Relaxed structures from a DFT study of S at the Σ5 (310)[001] symmetric tilt grain boundary in fcc Cu

They can include metastable forms and reference structures, such as a clean host or a free molecule. Learned potentials proposed many of the starting structures, and made any amorphous part.

A slab (Cu159S), relaxed in r2SCAN with the first 24 atoms held:
160
Lattice="7.1513 5.6536 0 -7.1513 5.6536 0 0 0 35.08" pbc="T T F"
Cu -0.896 1.426 16.55
Cu -4.472 7.081 16.55
Cu -0.896 7.08 16.55
Cu 2.679 7.08 16.55
Cu -2.684 3.153 16.962
Cu 0.891 3.153 16.962
Cu -2.684 8.807 16.962
Cu 0.891 8.807 16.962
Cu 0.891 0.918 18.105
Cu -4.472 4.739 18.09
Cu -0.896 4.739 18.09
Cu 2.679 4.74 18.09
Cu -2.684 6.572 18.105
Cu 0.891 6.572 18.105
Cu 4.467 6.572 18.105
Cu -0.896 10.393 18.09
Cu -2.684 3.146 19.253
Cu 0.891 3.147 19.253
Cu -2.684 8.8 19.253
Cu 0.891 8.8 19.253
Cu -0.896 1.416 19.671
Cu -4.472 7.071 19.671
Cu -0.896 7.07 19.671
Cu 2.679 7.07 19.671
S -0.888 6.849 5.588
Cu -4.497 4.84 6.5
Cu -0.889 4.784 6.453
Cu 2.716 4.84 6.502
Cu -0.89 10.602 6.489
Cu -2.719 6.532 6.901
Cu 0.939 6.532 6.902
Cu 0.921 0.893 7.006
Cu 4.449 6.545 7.007
Cu -0.891 8.26 7.402
Cu -0.891 2.556 7.49
Cu 2.69 2.57 7.503
Cu 2.681 8.224 7.504
Cu -2.679 4.221 8.022
Cu 0.899 4.22 8.022
Cu 4.484 4.25 8.034
Cu 0.887 9.904 8.034
Cu -4.434 5.985 8.617
Cu -0.891 5.96 8.65
Cu 2.652 5.984 8.619
Cu 6.26 5.986 8.642
Cu 0.904 2.018 9.206
Cu -2.666 7.669 9.174
Cu 0.884 7.669 9.174
Cu 4.465 7.672 9.207
Cu -0.892 3.706 9.742
Cu -0.891 9.345 9.72
Cu -4.474 3.711 9.758
Cu 2.69 3.71 9.758
Cu -6.25 5.399 10.315
Cu -2.681 5.393 10.311
Cu 0.896 5.394 10.31
Cu 4.466 5.399 10.316
Cu -0.891 1.437 10.882
Cu -4.461 7.09 10.885
Cu -0.892 7.09 10.882
Cu 2.677 7.09 10.886
Cu -2.676 8.786 11.45
Cu 0.89 8.786 11.449
Cu -2.681 3.134 11.452
Cu 0.895 3.135 11.452
Cu -4.469 4.829 12.018
Cu -0.893 4.825 12.016
Cu 2.684 4.829 12.017
Cu -0.893 10.481 12.001
Cu 0.895 0.865 12.584
Cu -2.679 6.515 12.578
Cu 0.892 6.515 12.578
Cu 4.469 6.519 12.582
Cu -0.894 2.559 13.142
Cu 2.684 2.563 13.141
Cu -0.893 8.218 13.14
Cu 2.68 8.216 13.142
Cu -2.684 4.26 13.719
Cu 0.894 4.26 13.718
Cu 4.47 4.262 13.714
Cu 0.892 9.915 13.716
Cu -4.471 5.954 14.286
Cu -0.895 5.955 14.283
Cu 2.68 5.954 14.286
Cu 6.256 5.951 14.281
Cu 0.892 1.978 14.825
Cu -2.684 7.63 14.823
Cu 0.893 7.63 14.824
Cu 4.467 7.631 14.827
Cu -4.472 3.717 15.404
Cu -0.896 3.716 15.4
Cu 2.68 3.717 15.404
Cu -0.896 9.369 15.401
Cu -6.259 5.379 16.006
Cu -2.682 5.379 16.006
Cu 0.891 5.379 16.007
Cu 4.468 5.379 16.006
Cu -6.261 5.374 20.2
Cu -2.686 5.374 20.198
Cu 0.895 5.374 20.198
Cu 4.467 5.373 20.198
Cu -4.472 3.714 20.802
Cu -0.896 3.715 20.8
Cu 2.68 3.713 20.803
Cu -0.896 9.365 20.805
Cu 0.892 1.972 21.394
Cu -2.683 7.624 21.392
Cu 0.893 7.624 21.391
Cu 4.469 7.625 21.393
Cu -4.471 5.947 21.933
Cu -0.893 5.946 21.928
Cu 2.683 5.946 21.934
Cu 6.258 5.945 21.933
Cu -2.683 4.26 22.487
Cu 0.896 4.26 22.487
Cu 4.471 4.256 22.491
Cu 0.893 9.91 22.49
Cu -0.894 2.566 23.063
Cu 2.684 2.562 23.067
Cu -0.893 8.212 23.071
Cu 2.681 8.216 23.067
Cu 0.893 0.861 23.637
Cu -2.68 6.517 23.636
Cu 0.892 6.517 23.635
Cu 4.47 6.515 23.638
Cu -4.471 4.826 24.199
Cu -0.894 4.829 24.193
Cu 2.684 4.826 24.199
Cu -0.894 10.472 24.201
Cu -2.684 3.135 24.759
Cu 0.896 3.135 24.759
Cu -2.675 8.784 24.767
Cu 0.887 8.784 24.767
Cu -0.893 1.445 25.319
Cu -4.47 7.099 25.33
Cu -0.893 7.108 25.347
Cu 2.683 7.1 25.331
Cu -6.265 5.409 25.891
Cu -2.682 5.423 25.891
Cu 0.896 5.423 25.891
Cu 4.479 5.41 25.891
Cu -4.468 3.716 26.441
Cu -0.892 3.705 26.432
Cu 2.684 3.716 26.441
Cu -0.892 9.334 26.509
Cu 0.891 1.958 27.055
Cu -2.649 7.637 27.075
Cu 0.866 7.637 27.075
Cu 4.478 7.612 27.055
Cu -0.892 5.934 27.558
Cu 6.26 5.942 27.589
Cu -4.445 5.963 27.6
Cu 2.662 5.964 27.6
Cu -2.67 4.26 28.073
Cu 0.888 4.26 28.074
Cu 4.453 4.279 28.058
Cu 0.916 9.933 28.057
Cu -0.891 2.599 28.576
Cu 2.668 2.61 28.564
Cu 2.701 8.263 28.564
